Relaxed structures from a DFT study of these cases:
- rutile TiO2 with 4 Al for Ti and 2 O vacancies in 12 formula units; one quasi-random cell, stress-free
- anatase TiO2 with 4 Al for Ti and 2 O vacancies in 12 formula units; one quasi-random cell, stress-free
- α-PbO2-type TiO2 with 4 Al for Ti and 2 O vacancies in 12 formula units; one quasi-random cell, stress-free
- corundum Al2O3; stress-free

They can include metastable forms, forms that only their symmetry keeps from distorting, and reference structures, such as a clean host or a free molecule. Many lattices were held, and may come from another functional. Learned potentials proposed many of the starting structures, and made any amorphous part.

A crystal, started in the rutile structure (Al2Ti4O11), loosely relaxed in PBEsol with the lattice free:
{"group": "Pm", "cell": {"a": 6.604, "b": 6.271, "c": 8.809, "beta": 90.31}, "sites": [["Al", "1a", 0.0659, 0, 0.0046], ["Al", "1a", 0.472, 0, 0.1865], ["Al", "1b", 0.9755, 0.5, 0.5229], ["Al", "1b", 0.9829, 0.5, 0.1452], ["O", "1a", 0.2945, 0, 0.6544], ["O", "1a", 0.2977, 0, 0.3427], ["O", "1a", 0.3418, 0, 0.0072], ["O", "1a", 0.6843, 0, 0.6714], ["O", "1a", 0.6909, 0, 0.3245], ["O", "1b", 0.1905, 0.5, 0.6585], ["O", "1b", 0.1948, 0.5, 0.0088], ["O", "1b", 0.7931, 0.5, 0.6738], ["O", "1b", 0.794, 0.5, 0.9977], ["O", "1b", 0.8551, 0.5, 0.3315], ["O", "2c", 0.0086, 0.1905, 0.8443], ["O", "2c", 0.0116, 0.199, 0.1624], ["O", "2c", 0.4941, 0.3021, 0.8342], ["O", "2c", 0.5064, 0.3091, 0.4913], ["O", "2c", 0.5085, 0.2999, 0.1741], ["O", "2c", 0.9941, 0.2025, 0.5028], ["Ti", "1a", 0.4615, 0, 0.8096], ["Ti", "1a", 0.5117, 0, 0.4871], ["Ti", "1a", 0.9789, 0, 0.6686], ["Ti", "1a", 0.9981, 0, 0.3279], ["Ti", "1b", 0.4664, 0.5, 0.6649], ["Ti", "1b", 0.4697, 0.5, 0.005], ["Ti", "1b", 0.5786, 0.5, 0.3296], ["Ti", "1b", 0.9665, 0.5, 0.8363]]}

A crystal, started in the rutile structure (Al2Ti4O11), loosely relaxed in PBEsol with the lattice free:
{"group": "Pm", "cell": {"a": 6.573, "b": 6.224, "c": 8.835, "beta": 90.36}, "sites": [["Al", "1a", 0.4669, 0, 0.85], ["Al", "1a", 0.9786, 0, 0.9941], ["Al", "1b", 0.0228, 0.5, 0.8528], ["Al", "1b", 0.0245, 0.5, 0.4826], ["O", "1a", 0.2843, 0, 0.0031], ["O", "1a", 0.2854, 0, 0.3277], ["O", "1a", 0.3254, 0, 0.671], ["O", "1a", 0.6791, 0, 0.337], ["O", "1a", 0.6806, 0, 0.9908], ["O", "1b", 0.161, 0.5, 0.6681], ["O", "1b", 0.2109, 0.5, 0.0023], ["O", "1b", 0.2112, 0.5, 0.3344], ["O", "1b", 0.8138, 0.5, 0.993], ["O", "1b", 0.8146, 0.5, 0.343], ["O", "2c", 0.5061, 0.2979, 0.8241], ["O", "2c", 0.5105, 0.3011, 0.5131], ["O", "2c", 0.5134, 0.3056, 0.1689], ["O", "2c", 0.9829, 0.1951, 0.1642], ["O", "2c", 0.9862, 0.2013, 0.8277], ["O", "2c", 0.9867, 0.2021, 0.5084], ["Ti", "1a", 0.0449, 0, 0.6704], ["Ti", "1a", 0.4661, 0, 0.4732], ["Ti", "1a", 0.4938, 0, 0.146], ["Ti", "1a", 0.9689, 0, 0.329], ["Ti", "1b", 0.0422, 0.5, 0.1666], ["Ti", "1b", 0.4372, 0.5, 0.671], ["Ti", "1b", 0.5408, 0.5, 0.9967], ["Ti", "1b", 0.541, 0.5, 0.3352]]}

A crystal, started in the rutile structure (Al2Ti4O11), loosely relaxed in PBEsol with the lattice free:
{"group": "Pm", "cell": {"a": 6.545, "b": 6.236, "c": 8.836, "beta": 90.19}, "sites": [["Al", "1a", 0.5338, 0, 0.1807], ["Al", "1a", 0.953, 0, 0.0018], ["Al", "1b", 0.9709, 0.5, 0.192], ["Al", "1b", 0.985, 0.5, 0.4915], ["O", "1a", 0.3202, 0, 0.6718], ["O", "1a", 0.3207, 0, 0.3241], ["O", "1a", 0.674, 0, 0.0042], ["O", "1a", 0.7105, 0, 0.3379], ["O", "1a", 0.713, 0, 0.6634], ["O", "1b", 0.1833, 0.5, 0.664], ["O", "1b", 0.1852, 0.5, 0.3317], ["O", "1b", 0.7847, 0.5, 0.3398], ["O", "1b", 0.7901, 0.5, 0.6611], ["O", "1b", 0.8283, 0.5, 0.0079], ["O", "2c", 0.0084, 0.2002, 0.1587], ["O", "2c", 0.0101, 0.1982, 0.8476], ["O", "2c", 0.0121, 0.1988, 0.5022], ["O", "2c", 0.4855, 0.3031, 0.8434], ["O", "2c", 0.486, 0.304, 0.5039], ["O", "2c", 0.4864, 0.2971, 0.1575], ["Ti", "1a", 0.0228, 0, 0.3226], ["Ti", "1a", 0.0315, 0, 0.6603], ["Ti", "1a", 0.5081, 0, 0.4857], ["Ti", "1a", 0.5376, 0, 0.8128], ["Ti", "1b", 0.4662, 0.5, 0.6675], ["Ti", "1b", 0.4742, 0.5, 0.3306], ["Ti", "1b", 0.5537, 0.5, 0.0057], ["Ti", "1b", 0.9721, 0.5, 0.8084]]}

A crystal, started in the rutile structure (4 Al, 22 O and 8 Ti atoms), loosely relaxed in PBEsol with the lattice free:
34
Lattice="4.5241 4.4968 -0.0262 4.5688 -4.5416 -0.0055 0.0307 0.0201 -8.8048" pbc="T T T"
O 7.719 -1.277 -8.792
Ti 4.739 0.167 -8.804
O 6.085 1.474 -8.642
Al 2.123 -1.683 -7.607
Al 6.844 -2.236 -7.361
O 0.733 -0.652 -7.407
O 5.449 -0.839 -7.297
O 3.648 0.898 -7.292
O 5.895 -3.112 -5.951
O 2.941 -1.706 -6.023
O 7.709 -1.309 -5.951
Ti 4.263 -0.303 -5.952
Ti 0.14 -0.049 -5.685
Ti 6.843 -2.185 -4.467
O 5.404 -0.834 -4.531
O 3.654 0.886 -4.534
O 3.687 -3.614 -4.438
O 1.008 -0.96 -4.43
Al 2.469 -2.202 -4.286
O 6.025 1.402 -3.058
O 5.943 -3.129 -2.981
O 7.716 -1.349 -3.015
Ti 4.611 0.198 -2.979
Ti 4.568 -4.454 -2.873
O 3.273 -1.32 -2.936
Ti 2.428 -2.153 -1.515
O 5.487 -0.763 -1.497
O 3.745 1.017 -1.487
O 5.447 3.579 -1.54
O 3.696 -3.637 -1.437
Ti 6.811 -2.214 -1.383
Al 4.584 4.436 -0.192
O 3.227 -1.243 -0.069
O 5.878 -3.122 -0.021

A crystal, started in the rutile structure (Al2Ti4O11), relaxed in PBEsol with the lattice free:
{"group": "Pm", "cell": {"a": 6.599, "b": 6.256, "c": 8.794, "beta": 90.43}, "sites": [["Al", "1a", 0.9719, 0, 0.8531], ["Al", "1a", 0.9759, 0, 0.4769], ["Al", "1b", 0.5369, 0.5, 0.8129], ["Al", "1b", 0.9461, 0.5, 0.9958], ["O", "1a", 0.1841, 0, 0.3334], ["O", "1a", 0.1846, 0, 0.9888], ["O", "1a", 0.7847, 0, 0.0009], ["O", "1a", 0.7872, 0, 0.3274], ["O", "1a", 0.8457, 0, 0.6642], ["O", "1b", 0.3191, 0.5, 0.6754], ["O", "1b", 0.3204, 0.5, 0.3313], ["O", "1b", 0.668, 0.5, 0.9932], ["O", "1b", 0.7111, 0.5, 0.3414], ["O", "1b", 0.7118, 0.5, 0.6563], ["O", "2c", 0.0002, 0.3096, 0.1564], ["O", "2c", 0.0009, 0.3014, 0.8383], ["O", "2c", 0.0203, 0.2946, 0.4997], ["O", "2c", 0.4791, 0.2019, 0.1604], ["O", "2c", 0.4942, 0.1907, 0.5053], ["O", "2c", 0.4975, 0.2002, 0.8229], ["Ti", "1a", 0.4584, 0, 0.3302], ["Ti", "1a", 0.4588, 0, 0.9905], ["Ti", "1a", 0.5685, 0, 0.6666], ["Ti", "1a", 0.9589, 0, 0.1633], ["Ti", "1b", 0.0181, 0.5, 0.673], ["Ti", "1b", 0.0311, 0.5, 0.3318], ["Ti", "1b", 0.4984, 0.5, 0.512], ["Ti", "1b", 0.5406, 0.5, 0.1871]]}

A crystal, started in the rutile structure (Al2Ti4O11), relaxed in r2SCAN+rVV10 with the lattice free:
{"group": "Pm", "cell": {"a": 6.569, "b": 6.245, "c": 8.805, "beta": 90.48}, "sites": [["Al", "1a", 0.9729, 0, 0.853], ["Al", "1a", 0.9764, 0, 0.4772], ["Al", "1b", 0.5357, 0.5, 0.8131], ["Al", "1b", 0.9468, 0.5, 0.9955], ["O", "1a", 0.1837, 0, 0.3334], ["O", "1a", 0.1843, 0, 0.9891], ["O", "1a", 0.7848, 0, 0.9996], ["O", "1a", 0.7875, 0, 0.3281], ["O", "1a", 0.8467, 0, 0.6647], ["O", "1b", 0.319, 0.5, 0.6754], ["O", "1b", 0.3197, 0.5, 0.3315], ["O", "1b", 0.6685, 0.5, 0.9921], ["O", "1b", 0.7109, 0.5, 0.3412], ["O", "1b", 0.7111, 0.5, 0.6581], ["O", "2c", 0.0019, 0.3012, 0.8393], ["O", "2c", 0.0202, 0.2936, 0.5], ["O", "2c", 0.4789, 0.2023, 0.1603], ["O", "2c", 0.4942, 0.1908, 0.5054], ["O", "2c", 0.4964, 0.2009, 0.8228], ["O", "2c", 0.9993, 0.3099, 0.1556], ["Ti", "1a", 0.4595, 0, 0.3302], ["Ti", "1a", 0.4598, 0, 0.9901], ["Ti", "1a", 0.5683, 0, 0.6669], ["Ti", "1a", 0.9599, 0, 0.163], ["Ti", "1b", 0.0181, 0.5, 0.6737], ["Ti", "1b", 0.0301, 0.5, 0.3319], ["Ti", "1b", 0.4985, 0.5, 0.5117], ["Ti", "1b", 0.5406, 0.5, 0.1857]]}

A crystal, started in the rutile structure (Al2Ti4O11), relaxed in LDA with the lattice free:
{"group": "Pm", "cell": {"a": 6.521, "b": 6.206, "c": 8.738, "beta": 90.39}, "sites": [["Al", "1a", 0.972, 0, 0.8531], ["Al", "1a", 0.9761, 0, 0.4769], ["Al", "1b", 0.5359, 0.5, 0.8128], ["Al", "1b", 0.9477, 0.5, 0.9953], ["O", "1a", 0.1835, 0, 0.3323], ["O", "1a", 0.1835, 0, 0.991], ["O", "1a", 0.7828, 0, 0.0009], ["O", "1a", 0.7851, 0, 0.3278], ["O", "1a", 0.8453, 0, 0.6642], ["O", "1b", 0.3185, 0.5, 0.6753], ["O", "1b", 0.3211, 0.5, 0.3307], ["O", "1b", 0.6684, 0.5, 0.9926], ["O", "1b", 0.7125, 0.5, 0.6563], ["O", "1b", 0.7126, 0.5, 0.3429], ["O", "2c", 0.0015, 0.3007, 0.8384], ["O", "2c", 0.0207, 0.2943, 0.4997], ["O", "2c", 0.4796, 0.2024, 0.1604], ["O", "2c", 0.4926, 0.1909, 0.5055], ["O", "2c", 0.4961, 0.2006, 0.8229], ["O", "2c", 0.9996, 0.3096, 0.1563], ["Ti", "1a", 0.4608, 0, 0.9908], ["Ti", "1a", 0.4611, 0, 0.33], ["Ti", "1a", 0.5668, 0, 0.6666], ["Ti", "1a", 0.9608, 0, 0.1632], ["Ti", "1b", 0.0185, 0.5, 0.6726], ["Ti", "1b", 0.0304, 0.5, 0.3319], ["Ti", "1b", 0.4988, 0.5, 0.5113], ["Ti", "1b", 0.5421, 0.5, 0.1868]]}

A crystal, started in the columbite structure (4 Al, 22 O and 8 Ti atoms), relaxed in PBEsol with the lattice free:
34
Lattice="5.0378 0.4293 -5.1082 5.6242 6.089 0.0621 3.904 -4.6155 4.5383" pbc="T T T"
Ti 7.732 4.448 -3.812
Ti 5.358 1.803 -3.383
O 5.856 -0.027 -3.094
O 6.77 2.859 -2.831
O 11.299 3.512 -2.725
O 8.776 4.271 -2.246
Ti 9.688 -0.185 -2.145
O 4.052 1.038 -2.126
Ti 4.601 -0.813 -1.826
Al 7.094 -2.305 -1.679
O 9.006 1.369 -1.637
Ti 7.767 2.654 -1.155
O 10.71 -0.885 -0.813
Ti 2.896 1.607 -0.703
O 5.903 -1.309 -0.627
O 6.57 4.332 -0.525
O 12.833 0.816 -0.344
O 3.549 -0.195 -0.176
O 6.627 1.681 -0.249
O 7.948 -2.255 -0.021
O 1.41 0.793 0.134
O 8.773 3.376 0.3
O 4.013 2.336 0.553
Ti 2.111 -1.02 0.686
Al 6.695 -1.285 1.017
O 10.524 1.125 1.153
Al 5.639 1.913 1.205
Al 9.818 2.696 1.565
O 5.772 0.181 1.706
O 5.608 -2.392 2.012
O 8.095 -1.008 2.189
O 3.092 -1.54 2.45
O 8.707 1.992 2.803
Ti 8.818 0.213 3.339

A crystal, started in the columbite structure (4 Al, 22 O and 8 Ti atoms), loosely relaxed in r2SCAN+rVV10 with the lattice free:
34
Lattice="5.0073 0.3826 -5.0898 5.5449 6.041 0.0689 3.9275 -4.6465 4.5236" pbc="T T T"
Ti 7.672 4.379 -3.8
Ti 5.316 1.736 -3.41
O 5.804 -0.087 -3.096
O 6.718 2.764 -2.821
O 11.238 3.397 -2.734
O 8.063 -1.124 -2.621
O 8.698 4.192 -2.223
Ti 9.635 -0.253 -2.119
O 4.015 1.012 -2.126
Ti 4.583 -0.837 -1.798
Al 7.076 -2.364 -1.673
O 9.001 1.319 -1.594
Ti 7.717 2.568 -1.141
O 10.673 -0.985 -0.806
Ti 2.866 1.591 -0.713
O 5.876 -1.383 -0.621
O 6.498 4.23 -0.51
O 12.771 0.756 -0.317
O 6.579 1.572 -0.259
O 3.538 -0.211 -0.154
O 7.927 -2.28 -0.021
O 1.376 0.754 0.092
O 8.711 3.291 0.331
O 3.989 2.322 0.549
Ti 2.109 -1.056 0.695
Al 6.668 -1.322 1.013
O 10.433 0.977 1.198
Al 5.602 1.858 1.188
Al 9.772 2.566 1.542
O 5.729 0.132 1.691
O 5.593 -2.444 1.996
O 8.036 -1.035 2.209
O 8.662 1.955 2.808
Ti 8.792 0.169 3.333

A crystal, started in the columbite structure (4 Al, 22 O and 8 Ti atoms), loosely relaxed in LDA with the lattice free:
34
Lattice="4.9723 0.4154 -5.04 5.5562 6.0072 0.076 3.8997 -4.5826 4.5136" pbc="T T T"
Ti 7.651 4.376 -3.747
Ti 5.282 1.782 -3.33
O 5.827 -0.015 -3.005
O 6.696 2.816 -2.788
O 11.173 3.478 -2.685
O 8.674 4.192 -2.184
Ti 9.601 -0.213 -2.081
O 3.964 0.994 -2.125
Ti 4.559 -0.819 -1.786
Al 7.02 -2.3 -1.633
O 8.937 1.349 -1.598
Ti 7.685 2.606 -1.128
O 10.619 -0.904 -0.758
Ti 2.847 1.589 -0.703
O 5.833 -1.339 -0.581
O 6.504 4.255 -0.493
O 12.74 0.783 -0.282
O 6.536 1.625 -0.252
O 3.529 -0.19 -0.148
O 7.894 -2.23 -0.005
O 1.376 0.772 0.12
O 8.681 3.311 0.328
O 3.96 2.312 0.559
Ti 2.104 -1.016 0.701
Al 6.653 -1.288 1.032
O 10.419 1.062 1.211
Al 5.572 1.879 1.203
Al 9.723 2.635 1.58
O 5.754 0.167 1.718
O 5.57 -2.383 2.026
O 8.042 -1.066 2.218
O 3.082 -1.536 2.438
O 8.606 1.939 2.798
Ti 8.775 0.178 3.331
